Relaxed structures from a DFT study of interstitial H in amorphous In-Zn oxide (In:Zn = 1:3)

They can include metastable forms and reference structures, such as a clean host or a free molecule. Learned potentials proposed many of the starting structures, and made any amorphous part.

A periodic cell (HIn18O81Zn54, charge -1), relaxed in r2SCAN:
154
Lattice="12.3941 0 0 0 12.3941 0 0 0 12.3941" pbc="T T T"
Zn 8.085 9.933 0.047
Zn 9.226 0.853 0.3
Zn 10.238 7.484 0.317
O 10.045 9.428 0.366
Zn 1.235 8.229 0.499
O 8.668 2.856 0.645
Zn 8.781 5.036 0.614
H 8.707 6.955 0.587
O 0.731 4.702 0.869
O 8.216 11.701 0.898
Zn 1.575 11.954 0.97
O 0.696 1.411 1.154
O 6.823 4.97 1.25
O 4.787 11.359 1.214
O 5.675 1.697 1.399
O 12.261 11.131 1.399
Zn 6.478 12.258 1.353
In 6.622 7.078 1.515
O 11.927 7.595 1.479
O 7.027 9.082 1.471
O 3.307 4.559 1.699
O 10.206 5.074 1.851
Zn 3.052 6.651 1.949
Zn 7.138 3.047 2.026
O 2.433 8.74 2
Zn 4.007 0.845 2.086
In 1.557 3.106 2.069
O 10.154 1.023 2.202
Zn 10.278 2.982 2.197
In 11.297 9.53 2.185
Zn 3.649 10.228 2.363
Zn 11.928 0.385 2.512
In 12.165 5.676 2.506
O 2.624 11.905 2.647
O 4.903 6.761 2.734
Zn 4.812 4.7 2.926
Zn 8.915 12.087 2.86
Zn 8.091 9.157 3.009
O 12.116 3.453 3.072
O 2.892 2.037 3.249
O 7.044 0.114 3.3
O 8.033 7.111 3.301
O 9.686 10.279 3.343
O 8.749 3.327 3.446
O 1.619 6.313 3.39
O 5.941 3.289 3.703
Zn 1.636 8.307 3.735
In 9.132 5.357 3.772
O 4.658 9.853 4.019
O 12.241 9.014 4.098
Zn 6.08 11.091 4.184
Zn 4.81 7.856 4.335
O 0.037 0.162 4.383
Zn 2.118 0.372 4.399
O 11.105 5.713 4.435
Zn 6.394 1.569 4.465
Zn 3.5 3.067 4.751
O 7.449 9.779 4.814
O 4.242 4.839 4.944
Zn 12.023 3.884 4.963
Zn 0.27 10.667 5.028
Zn 9.014 2.339 5.063
Zn 7.72 7.391 5.247
Zn 11.419 7.503 5.214
O 2.972 8.021 5.175
O 9.219 0.146 5.414
O 1.555 3.875 5.43
In 2.348 5.873 5.385
Zn 6.204 4.277 5.501
In 9.454 10.196 5.493
O 7.92 5.409 5.615
O 2.081 11.082 5.632
O 5.939 0.071 5.702
Zn 3.559 9.867 5.703
O 9.607 8.048 5.783
O 3.256 1.489 5.921
O 10.73 2.744 5.896
O 7.331 2.539 5.994
O 5.917 7.656 5.997
In 11.204 0.624 6.182
O 0.544 6.93 6.289
O 11.229 10.788 6.463
Zn 7.681 12.208 6.537
Zn 6.455 9.474 6.587
In 1.744 2.542 7.079
O 4.874 10.444 7.14
In 4.535 0.354 7.229
O 0.673 0.792 7.162
O 3.099 6.191 7.378
Zn 5.019 6.61 7.44
O 8.207 9.849 7.399
Zn 1.827 7.856 7.501
Zn 1.734 11.422 7.526
O 5.979 4.857 7.623
In 8.108 5.158 7.7
Zn 7.435 2.03 7.846
Zn 10.585 3.284 7.835
Zn 11.833 6.334 7.798
Zn 9.257 8.169 7.758
O 0.278 3.855 8.004
O 10.254 5.299 8.148
O 2.395 9.489 8.245
O 10.598 1.266 8.309
O 5.585 1.788 8.429
Zn 11.254 10.111 8.361
O 7.657 12.388 8.431
O 11.018 8.182 8.542
O 8.589 3.318 8.644
O 2.992 3.149 8.671
Zn 4.312 9.522 8.732
O 3.1 12.321 8.677
In 2.101 5.134 8.937
O 8.152 6.981 8.855
Zn 12.275 0.55 9.008
O 0.96 6.888 9.035
O 5.183 7.783 9.04
O 0.391 11.101 9.015
In 4.968 3.722 9.107
Zn 8.166 10.549 9.238
O 10.042 10.761 9.749
Zn 9.688 0.314 9.769
Zn 0.006 3.235 9.8
Zn 6.512 0.656 9.943
Zn 9.639 6.112 9.919
Zn 6.905 7.902 10.095
Zn 12.125 7.813 10.191
In 1.834 10.246 10.247
O 0.811 1.549 10.328
O 3.879 5.323 10.271
In 2.881 1.165 10.389
O 1.094 4.593 10.674
O 3.829 9.534 10.721
O 7.315 9.67 10.679
O 8.213 1.095 10.808
In 8.736 3.084 10.825
O 6.155 3.398 10.822
In 4.125 7.388 10.9
O 4.952 0.453 10.974
O 10.943 3.229 11.143
O 8.418 5.117 11.081
O 11.014 6.537 11.19
O 0.408 9.196 11.381
O 10.759 0.234 11.558
Zn 6.434 5.095 11.629
Zn 11.014 10.692 11.622
O 2.377 11.775 11.613
O 6.021 6.98 11.74
O 3.274 2.629 11.844
Zn 11.867 4.893 11.809
Zn 4.351 11.141 11.77
Zn 12.037 1.592 11.958
Zn 5.17 2.209 12.04
In 2.668 4.661 12.043
O 2.673 6.885 12.339

A periodic cell (HIn18O81Zn54, charge -1), relaxed in HSE06:
154
Lattice="12.3941 0 0 0 12.3941 0 0 0 12.3941" pbc="T T T"
Zn 8.069 9.919 0.06
Zn 9.214 0.855 0.296
Zn 10.257 7.493 0.318
O 10.054 9.438 0.367
Zn 1.25 8.222 0.504
O 8.682 2.863 0.644
Zn 8.783 5.041 0.616
H 8.706 6.963 0.579
O 0.734 4.712 0.871
O 8.196 11.704 0.884
Zn 1.581 11.952 0.99
O 0.701 1.415 1.156
O 6.831 4.974 1.24
O 4.804 11.313 1.198
O 5.659 1.701 1.396
Zn 6.458 12.26 1.362
In 6.612 7.062 1.517
O 11.929 7.605 1.492
O 7.044 9.045 1.482
O 12.286 11.135 1.461
O 3.304 4.544 1.681
O 10.207 5.09 1.854
Zn 3.054 6.64 1.948
Zn 7.136 3.062 2.026
O 2.44 8.741 2.003
Zn 4.006 0.885 2.108
In 1.542 3.115 2.058
O 10.144 1.017 2.203
Zn 10.263 2.984 2.192
In 11.303 9.538 2.182
Zn 3.665 10.23 2.368
Zn 11.921 0.398 2.523
In 12.161 5.678 2.501
O 4.905 6.752 2.732
O 2.667 11.93 2.652
Zn 8.905 12.063 2.829
Zn 4.786 4.69 2.94
Zn 8.101 9.119 3.026
O 12.114 3.463 3.06
O 7.04 0.111 3.301
O 2.863 2.066 3.251
O 8.027 7.084 3.309
O 9.687 10.264 3.339
O 1.615 6.3 3.39
O 8.753 3.339 3.455
O 5.942 3.289 3.704
Zn 1.631 8.295 3.726
In 9.142 5.356 3.771
O 4.662 9.852 4.03
O 12.243 9.021 4.089
Zn 6.086 11.091 4.205
Zn 4.803 7.854 4.335
O 0.035 0.172 4.396
Zn 2.11 0.371 4.407
O 11.103 5.72 4.421
Zn 6.404 1.565 4.472
Zn 3.448 3.078 4.771
O 7.455 9.782 4.815
O 4.226 4.836 4.942
Zn 12.024 3.884 4.95
Zn 0.263 10.674 5.028
Zn 9.024 2.341 5.068
Zn 11.418 7.513 5.194
O 2.968 8.016 5.17
Zn 7.727 7.37 5.255
O 9.226 0.133 5.44
In 2.342 5.879 5.387
O 1.546 3.887 5.458
Zn 6.215 4.269 5.495
In 9.449 10.202 5.487
O 7.935 5.396 5.626
O 2.073 11.076 5.639
O 5.937 0.073 5.719
Zn 3.555 9.87 5.7
O 9.604 8.06 5.78
O 3.244 1.49 5.931
O 10.743 2.731 5.889
O 7.341 2.526 5.993
O 5.924 7.647 5.993
In 11.205 0.62 6.19
O 0.537 6.934 6.277
O 11.219 10.787 6.455
Zn 6.448 9.464 6.58
Zn 7.682 12.206 6.554
In 1.73 2.542 7.09
O 4.87 10.441 7.143
In 4.533 0.373 7.228
O 0.672 0.793 7.161
O 3.095 6.203 7.37
Zn 5.021 6.603 7.443
O 8.201 9.856 7.391
Zn 1.824 7.851 7.496
Zn 1.745 11.426 7.537
O 5.988 4.851 7.633
In 8.11 5.157 7.705
Zn 10.605 3.291 7.825
Zn 11.829 6.346 7.789
Zn 9.258 8.172 7.753
Zn 7.43 2.054 7.855
O 0.262 3.829 8.019
O 10.248 5.312 8.135
O 10.612 1.265 8.308
O 2.383 9.486 8.256
O 7.66 0.014 8.447
O 5.579 1.798 8.426
Zn 11.258 10.122 8.353
O 11.015 8.195 8.544
O 2.993 3.208 8.619
O 8.602 3.33 8.647
Zn 4.299 9.508 8.727
O 3.109 12.349 8.671
O 8.152 6.977 8.846
In 2.109 5.149 8.933
Zn 12.284 0.546 9.005
O 0.951 6.874 9.018
O 5.179 7.778 9.046
O 0.398 11.095 9.028
In 4.954 3.728 9.102
Zn 8.155 10.552 9.23
Zn 9.663 0.333 9.745
O 10.031 10.779 9.728
Zn 0.059 3.226 9.824
Zn 6.507 0.696 9.949
Zn 9.641 6.109 9.91
Zn 6.901 7.898 10.094
Zn 12.128 7.8 10.184
O 0.83 1.529 10.331
O 3.87 5.336 10.266
In 1.828 10.226 10.254
In 2.885 1.119 10.419
O 1.111 4.613 10.674
O 3.816 9.513 10.72
O 7.328 9.661 10.676
O 8.214 1.135 10.804
In 8.792 3.094 10.825
O 6.116 3.407 10.81
In 4.136 7.382 10.907
O 4.948 0.443 10.978
O 10.966 3.229 11.144
O 8.429 5.103 11.076
O 11.011 6.537 11.187
O 0.433 9.164 11.374
O 10.745 0.238 11.553
Zn 6.452 5.087 11.623
Zn 10.943 10.697 11.579
O 2.374 11.748 11.619
O 6.021 6.973 11.741
O 3.263 2.632 11.81
Zn 11.88 4.9 11.803
Zn 4.354 11.119 11.766
Zn 12.046 1.567 11.952
Zn 5.153 2.214 12.034
In 2.676 4.663 12.036
O 2.693 6.876 12.342

A periodic cell (HIn18O81Zn54, charge -1), relaxed in r2SCAN:
154
Lattice="12.3941 0 0 0 12.3941 0 0 0 12.3941" pbc="T T T"
Zn 8.098 9.811 0.128
Zn 9.195 0.661 0.286
O 10.035 9.275 0.34
Zn 10.5 7.403 0.397
Zn 1.344 8.386 0.441
O 8.648 2.851 0.724
Zn 8.709 4.842 0.668
O 0.719 4.715 0.854
O 8.128 11.564 0.936
O 5.153 10.729 1.019
Zn 1.625 11.926 0.984
O 0.66 1.363 1.154
O 6.789 5.077 1.24
O 5.657 1.654 1.351
O 12.201 7.681 1.435
Zn 6.361 12.171 1.363
O 10.169 5.724 1.464
In 6.543 7.3 1.493
O 12.367 11.023 1.489
O 3.305 4.519 1.692
Zn 3.018 6.668 1.9
In 1.439 3.109 2.043
Zn 7.096 3.105 2.048
O 2.507 8.808 1.975
O 10.097 0.938 2.139
Zn 4.016 1.169 2.159
Zn 10.221 2.833 2.294
In 11.267 9.466 2.262
Zn 3.804 10.221 2.298
In 12.208 5.787 2.446
Zn 11.866 0.267 2.466
O 2.91 12.009 2.508
O 4.824 6.819 2.659
Zn 4.869 4.784 2.877
Zn 8.113 8.995 2.886
Zn 8.826 12.108 2.943
O 11.954 3.527 2.972
O 9.882 7.893 3.05
O 6.956 0.136 3.277
O 2.745 2.101 3.299
O 8.83 3.704 3.342
O 9.694 10.434 3.326
O 1.652 6.331 3.377
In 9.212 5.769 3.454
O 7.492 6.907 3.491
O 5.942 3.265 3.668
Zn 1.701 8.357 3.683
H 9.864 8.101 4.003
O 4.688 9.848 4.037
O 12.327 9.023 4.164
Zn 6.12 11.079 4.243
O 0.021 0.202 4.334
Zn 2.12 0.377 4.311
O 11.145 5.744 4.346
Zn 4.854 7.84 4.322
Zn 6.514 1.565 4.523
O 7.467 9.683 4.71
Zn 3.502 3.109 4.752
Zn 11.992 3.954 4.905
O 4.278 4.863 4.914
Zn 0.259 10.72 5.022
Zn 8.922 3.325 5.231
Zn 11.532 7.495 5.234
O 2.993 8.013 5.168
O 1.523 3.894 5.389
In 2.358 5.886 5.363
Zn 7.712 7.252 5.38
In 9.447 10.212 5.434
O 9.168 12.386 5.446
Zn 6.169 4.325 5.518
O 2.114 11.151 5.544
O 8.043 5.264 5.73
Zn 3.541 9.866 5.682
O 6.016 0.066 5.765
O 9.63 8.028 5.759
O 3.297 1.534 5.922
O 10.679 2.856 5.89
O 7.316 2.608 5.993
O 5.904 7.607 6.033
In 11.082 0.686 6.092
O 0.56 6.843 6.33
O 11.236 10.799 6.432
Zn 6.446 9.441 6.516
Zn 7.721 12.117 6.652
In 1.729 2.547 7.036
O 0.597 0.832 7.064
O 4.883 10.439 7.106
In 4.537 0.35 7.217
O 3.088 6.144 7.371
O 8.167 9.848 7.382
Zn 1.702 11.47 7.433
Zn 4.987 6.587 7.456
Zn 1.832 7.828 7.5
O 5.958 4.849 7.663
Zn 9.274 8.19 7.743
Zn 7.438 2.01 7.823
In 8.076 5.156 7.825
Zn 11.838 6.29 7.844
Zn 10.595 3.291 7.874
O 0.286 3.842 8.028
O 2.373 9.512 8.128
O 10.255 5.272 8.226
O 10.551 1.279 8.29
Zn 11.266 10.106 8.288
O 5.608 1.752 8.451
O 11.045 8.169 8.5
O 7.723 12.378 8.531
O 3.065 12.316 8.642
O 2.983 3.105 8.662
O 8.556 3.292 8.692
Zn 4.286 9.498 8.662
Zn 12.247 0.569 8.917
In 2.093 5.095 8.936
O 8.17 7.016 8.878
O 0.386 11.128 8.932
O 5.172 7.777 9.02
In 4.957 3.683 9.119
O 0.998 6.879 9.058
Zn 8.163 10.47 9.269
O 10.046 10.702 9.701
Zn 9.673 0.267 9.757
Zn 0.019 3.184 9.822
Zn 6.536 0.622 9.981
Zn 9.632 6.14 9.963
Zn 6.873 7.901 10.089
Zn 12.148 7.828 10.167
In 1.835 10.305 10.155
O 0.785 1.476 10.314
O 3.875 5.291 10.265
In 2.872 1.139 10.378
O 3.768 9.505 10.625
O 1.1 4.544 10.682
O 7.333 9.63 10.749
In 8.73 3.072 10.847
O 6.178 3.409 10.833
O 8.236 1.075 10.893
In 4.086 7.379 10.854
O 4.953 0.413 10.976
O 8.42 5.136 11.133
O 10.931 3.173 11.164
O 11.058 6.532 11.155
O 0.397 9.267 11.308
Zn 11.026 10.536 11.539
O 10.753 0.091 11.567
Zn 6.406 5.125 11.648
O 2.418 11.751 11.611
O 5.983 7.008 11.707
Zn 4.377 11.063 11.737
O 3.276 2.606 11.824
Zn 11.852 4.86 11.784
Zn 12.006 1.479 11.939
Zn 5.171 2.188 11.986
In 2.679 4.65 12.048
O 2.665 6.891 12.309

A periodic cell (HIn18O81Zn54, charge -1), relaxed in HSE06:
154
Lattice="12.3941 0 0 0 12.3941 0 0 0 12.3941" pbc="T T T"
Zn 8.091 9.812 0.123
Zn 9.193 0.675 0.283
O 10.038 9.288 0.348
Zn 10.52 7.419 0.398
Zn 1.353 8.374 0.447
Zn 8.739 4.84 0.641
O 8.672 2.856 0.718
O 0.725 4.716 0.853
O 8.12 11.575 0.923
O 5.149 10.741 1.023
Zn 1.625 11.923 1.005
O 0.664 1.364 1.152
O 6.833 5.087 1.22
O 5.644 1.663 1.354
O 12.208 7.687 1.449
Zn 6.354 12.183 1.363
O 10.187 5.73 1.453
In 6.549 7.279 1.489
O 12.372 11.022 1.522
O 3.305 4.5 1.669
Zn 3.035 6.665 1.896
In 1.429 3.109 2.028
Zn 7.104 3.14 2.044
O 2.523 8.802 1.974
O 10.093 0.936 2.146
Zn 4.008 1.19 2.18
Zn 10.216 2.83 2.298
In 11.265 9.471 2.267
Zn 3.812 10.227 2.309
In 12.224 5.789 2.438
Zn 11.86 0.271 2.477
O 2.915 12.019 2.525
O 4.841 6.798 2.662
Zn 4.829 4.765 2.906
Zn 8.107 8.966 2.917
Zn 8.815 12.08 2.9
O 11.962 3.53 2.959
O 9.898 7.899 3.057
O 6.955 0.133 3.278
O 2.721 2.118 3.294
O 8.843 3.729 3.34
O 9.699 10.43 3.336
In 9.238 5.779 3.415
O 1.662 6.317 3.375
O 7.527 6.902 3.49
O 5.954 3.275 3.667
Zn 1.701 8.346 3.672
H 9.86 8.103 4.008
O 4.693 9.848 4.044
O 12.335 9.03 4.153
O 0.013 0.209 4.348
Zn 2.108 0.375 4.326
O 11.153 5.746 4.32
Zn 4.85 7.84 4.321
Zn 6.122 11.085 4.259
Zn 6.531 1.563 4.523
O 7.468 9.696 4.72
Zn 3.436 3.112 4.775
Zn 11.988 3.946 4.889
O 4.258 4.846 4.925
Zn 0.252 10.724 5.027
Zn 8.918 3.354 5.233
Zn 11.535 7.501 5.208
O 2.991 8.008 5.162
O 1.513 3.903 5.414
In 2.35 5.892 5.367
Zn 7.719 7.217 5.382
In 9.445 10.214 5.434
Zn 6.165 4.309 5.524
O 9.173 12.37 5.493
O 2.104 11.141 5.559
Zn 3.541 9.869 5.678
O 6.009 0.072 5.779
O 8.034 5.251 5.764
O 9.628 8.035 5.751
O 3.269 1.524 5.927
O 10.677 2.848 5.88
O 7.321 2.603 5.992
O 5.912 7.593 6.028
In 11.075 0.682 6.105
O 0.552 6.847 6.317
O 11.231 10.791 6.432
Zn 6.441 9.423 6.513
Zn 7.706 12.085 6.67
In 1.708 2.545 7.048
O 0.589 0.832 7.065
O 4.881 10.435 7.107
In 4.532 0.369 7.214
O 3.08 6.162 7.363
O 8.161 9.848 7.382
Zn 1.711 11.471 7.449
Zn 4.987 6.581 7.459
Zn 1.825 7.826 7.496
O 5.954 4.843 7.684
Zn 9.272 8.184 7.734
Zn 7.43 2.02 7.824
In 8.065 5.146 7.843
Zn 11.829 6.302 7.835
Zn 10.612 3.296 7.86
O 0.271 3.823 8.04
O 2.362 9.507 8.149
O 10.245 5.279 8.212
O 10.564 1.282 8.3
Zn 11.267 10.117 8.29
O 5.595 1.761 8.447
O 11.036 8.179 8.502
O 7.711 12.389 8.543
O 2.982 3.168 8.603
O 3.076 12.343 8.637
O 8.56 3.293 8.692
Zn 4.274 9.491 8.66
Zn 12.257 0.563 8.917
In 2.096 5.112 8.928
O 8.166 7.007 8.869
O 0.396 11.123 8.948
O 0.982 6.87 9.042
O 5.164 7.776 9.023
In 4.938 3.686 9.121
Zn 8.161 10.477 9.265
Zn 9.659 0.277 9.748
O 10.042 10.716 9.697
Zn 0.071 3.179 9.841
Zn 9.641 6.138 9.946
Zn 6.528 0.658 9.986
Zn 6.868 7.896 10.084
Zn 12.144 7.822 10.16
In 1.828 10.281 10.165
O 0.806 1.463 10.314
O 3.859 5.305 10.258
In 2.876 1.089 10.408
O 3.757 9.488 10.629
O 1.113 4.569 10.679
O 7.34 9.62 10.739
In 8.783 3.072 10.834
O 6.138 3.414 10.825
O 8.237 1.106 10.887
In 4.097 7.373 10.858
O 4.948 0.403 10.984
O 8.434 5.112 11.108
O 10.954 3.178 11.16
O 11.051 6.539 11.154
O 0.403 9.251 11.307
Zn 11.004 10.541 11.527
O 10.746 0.099 11.566
Zn 6.429 5.116 11.639
O 2.411 11.722 11.619
O 5.982 6.996 11.699
Zn 4.38 11.04 11.736
O 3.265 2.611 11.778
Zn 11.864 4.872 11.777
Zn 12.016 1.467 11.93
Zn 5.152 2.192 11.99
In 2.685 4.652 12.037
O 2.681 6.885 12.307

A periodic cell (In18O81Zn54), relaxed in r2SCAN:
153
Lattice="12.3941 0 0 0 12.3941 0 0 0 12.3941" pbc="T T T"
O 10.2 9.378 0.182
Zn 9.223 0.76 0.378
Zn 10.469 7.423 0.485
Zn 1.403 8.354 0.472
O 8.476 2.627 0.593
Zn 8.948 4.519 0.614
O 0.771 4.615 0.876
O 8.249 11.559 0.865
Zn 1.664 11.926 1.007
O 5.184 10.7 1.081
O 0.684 1.334 1.19
O 7.004 4.926 1.167
Zn 6.486 12.098 1.326
O 5.64 1.558 1.358
O 10.401 5.431 1.35
O 12.35 10.986 1.424
O 12.273 7.633 1.459
In 6.362 6.833 1.604
O 3.287 4.456 1.72
Zn 7.077 3.031 1.979
Zn 2.983 6.625 1.957
O 2.532 8.749 2.039
In 1.524 3.046 2.085
Zn 4.039 1.047 2.201
O 10.146 0.985 2.259
In 11.254 9.384 2.275
Zn 3.798 10.181 2.316
O 9.689 7.832 2.353
Zn 11.905 0.226 2.489
In 12.305 5.728 2.457
Zn 10.407 2.809 2.649
O 2.881 11.946 2.561
O 4.741 6.662 2.83
O 12.127 3.515 3.126
Zn 4.634 4.575 3.063
Zn 8.935 12.122 3.128
O 7.031 0.113 3.246
In 9.284 5.899 3.207
Zn 8.388 8.936 3.227
O 8.894 3.812 3.286
O 2.814 2.04 3.365
O 7.457 7.065 3.378
O 9.804 10.397 3.445
O 1.691 6.287 3.451
O 6.01 3.32 3.617
Zn 1.683 8.329 3.739
O 4.674 9.798 4.058
Zn 6.061 11.086 4.145
O 12.299 8.994 4.16
O 11.112 5.791 4.274
O 0.016 0.165 4.36
Zn 2.103 0.34 4.398
Zn 6.363 1.59 4.37
Zn 4.815 7.827 4.407
O 7.449 9.791 4.718
Zn 3.346 3.036 4.925
Zn 11.984 4.028 5.021
O 4.233 4.735 5.048
Zn 0.199 10.682 5.065
Zn 8.859 3.416 5.193
Zn 11.422 7.507 5.205
O 2.969 8.005 5.232
O 9.206 12.387 5.344
Zn 7.718 7.146 5.384
O 1.502 3.908 5.519
In 2.331 5.889 5.458
O 5.781 0.13 5.575
Zn 6.119 4.25 5.606
In 9.429 10.193 5.579
O 2.062 11.093 5.585
O 7.948 5.214 5.748
O 9.546 7.962 5.729
Zn 3.53 9.869 5.72
O 7.31 2.492 5.927
O 10.622 2.88 5.875
O 3.16 1.462 6.03
O 5.934 7.579 6.046
In 11.068 0.7 6.123
Zn 7.593 0.061 6.292
O 0.495 6.877 6.327
Zn 6.453 9.455 6.478
O 11.216 10.809 6.511
O 0.56 0.806 7.105
O 4.899 10.432 7.114
In 4.519 0.316 7.247
In 1.657 2.54 7.167
O 3.08 6.202 7.434
O 8.178 9.702 7.352
Zn 4.992 6.592 7.498
Zn 1.77 7.872 7.512
Zn 1.661 11.459 7.467
O 5.936 4.841 7.701
Zn 7.339 2.047 7.828
Zn 9.272 8.125 7.774
Zn 10.563 3.3 7.871
In 8.046 5.183 7.861
Zn 11.797 6.352 7.871
O 0.199 3.844 8.074
O 10.213 5.308 8.211
O 2.411 9.52 8.152
O 7.391 12.362 8.195
O 10.543 1.281 8.317
O 5.5 1.814 8.438
Zn 11.2 10.144 8.414
O 8.535 3.286 8.621
O 11.018 8.196 8.552
O 2.92 3.185 8.718
Zn 4.33 9.476 8.681
O 3.043 12.285 8.694
Zn 12.253 0.58 8.966
In 2.059 5.167 8.99
O 8.162 6.997 8.968
Zn 8.059 10.676 9.022
O 0.37 11.124 9.013
O 0.949 6.934 9.076
O 5.224 7.755 9.088
In 4.899 3.714 9.173
O 9.875 10.745 9.693
Zn 9.805 0.255 9.851
Zn 6.476 0.564 9.868
Zn 12.367 3.24 9.886
Zn 9.674 6.123 9.994
Zn 6.933 8.062 10.046
In 1.917 10.322 10.149
Zn 12.119 7.887 10.239
O 0.787 1.524 10.345
O 3.887 5.335 10.314
In 2.871 1.129 10.417
O 7.263 9.831 10.591
O 8.201 0.967 10.701
In 8.637 2.97 10.746
O 1.048 4.62 10.718
O 3.84 9.498 10.657
O 6.201 3.416 10.827
In 4.168 7.389 10.937
O 4.965 0.4 10.975
O 8.508 5.039 11.126
O 10.886 3.173 11.22
O 11.041 6.588 11.217
O 0.537 9.279 11.354
O 10.796 0.135 11.65
Zn 6.572 5.141 11.587
O 2.459 11.746 11.649
O 3.328 2.63 11.798
Zn 4.455 11.053 11.768
Zn 11.792 4.891 11.895
O 6.087 7.05 11.893
Zn 8.593 10.223 11.911
Zn 11.474 10.709 11.921
Zn 12.014 1.583 11.987
Zn 5.216 2.16 11.991
In 2.661 4.635 12.056
O 2.749 6.86 12.379
